Relaxed crystal structures

KTlRuF6 (I-4m2), relaxed in r2SCAN:
{"group": "I-4m2", "cell": {"a": 6.124, "c": 8.001}, "sites": [["K", "2a", 0, 0, 0], ["Tl", "2b", 0, 0, 0.5], ["Ru", "2c", 0, 0.5, 0.25], ["F", "4f", 0, 0.5, 0.0146], ["F", "8h", 0.2249, 0.7249, 0.25]]}

KRuF6 (R-3), relaxed in r2SCAN:
{"group": "R-3", "cell": {"a": 7.415, "c": 7.302}, "sites": [["K", "3b", 0, 0, 0.5], ["Ru", "3a", 0, 0, 0], ["F", "18f", 0.1631, 0.2273, 0.1516]]}

KRuF5 (C2/m), relaxed in r2SCAN:
{"group": "C2/m", "cell": {"a": 10.724, "b": 7.446, "c": 7.684, "beta": 134.08}, "sites": [["K", "4i", 0.2275, 0, 0.4534], ["Ru", "4e", 0.25, 0.25, 0], ["F", "4i", 0.1912, 0, 0.0138], ["F", "8j", 0.0079, 0.2945, 0.7848], ["F", "8j", 0.2096, 0.2074, 0.7211]]}

KPtF5 (C2/m), no spin, relaxed in r2SCAN:
{"group": "C2/m", "cell": {"a": 10.899, "b": 7.324, "c": 7.76, "beta": 134.29}, "sites": [["K", "4i", 0.2334, 0, 0.4647], ["Pt", "4e", 0.25, 0.25, 0], ["F", "4i", 0.1902, 0, 0.0149], ["F", "8j", 0.2947, 0.2874, 0.2863], ["F", "8j", 0.0077, 0.2921, 0.7957]]}

KNiRuF6 (P1), relaxed in r2SCAN:
{"group": "P1", "cell": {"a": 7.283, "b": 7.299, "c": 7.324, "alpha": 90.63, "beta": 119.25, "gamma": 119.63}, "sites": [["K", "1a", 0, 0, 0], ["K", "1a", 0.4959, 0.8494, 0.3491], ["Ni", "1a", 0.3594, 0.9221, 0.784], ["Ni", "1a", 0.8602, 0.4221, 0.7846], ["Ru", "1a", 0.3623, 0.4215, 0.7863], ["Ru", "1a", 0.8623, 0.4225, 0.2872], ["F", "1a", 0.0058, 0.5061, 0.1071], ["F", "1a", 0.1014, 0.3357, 0.4544], ["F", "1a", 0.1085, 0.7425, 0.8552], ["F", "1a", 0.1281, 0.3624, 0.8758], ["F", "1a", 0.1354, 0.7488, 0.4652], ["F", "1a", 0.2084, 0.0984, 0.715], ["F", "1a", 0.5106, 0.7445, 0.8643], ["F", "1a", 0.595, 0.0967, 0.1053], ["F", "1a", 0.6028, 0.4913, 0.7032], ["F", "1a", 0.6228, 0.5084, 0.118], ["F", "1a", 0.6323, 0.1015, 0.7343], ["F", "1a", 0.7161, 0.3293, 0.4644]]}

KCuRuF7 (C2/c), relaxed in r2SCAN:
{"group": "I2/a", "cell": {"a": 10.804, "b": 7.669, "c": 7.182, "beta": 91.45}, "sites": [["Ru", "4a", 0, 0, 0], ["Cu", "4d", 0.25, 0.25, 0.25], ["K", "4c", 0.25, 0.75, 0.25], ["F", "4e", 0.25, 0.3249, 0], ["F", "8f", 0.9317, 0.2272, 1.0021], ["F", "8f", 0.1245, 0.0584, 0.1923], ["F", "8f", 0.116, 0.051, 0.8067]]}

KPdRuF7 (C2/c), relaxed in r2SCAN:
{"group": "I2/a", "cell": {"a": 10.849, "b": 7.788, "c": 7.763, "beta": 90.06}, "sites": [["Ru", "4a", 0, 0, 0], ["Pd", "4d", 0.25, 0.25, 0.25], ["K", "4c", 0.25, 0.75, 0.25], ["F", "4e", 0.25, 0.357, 0], ["F", "8f", 0.93, 0.2222, 0.9972], ["F", "8f", 0.113, 0.0541, 0.1877], ["F", "8f", 0.1222, 0.0469, 0.8232]]}
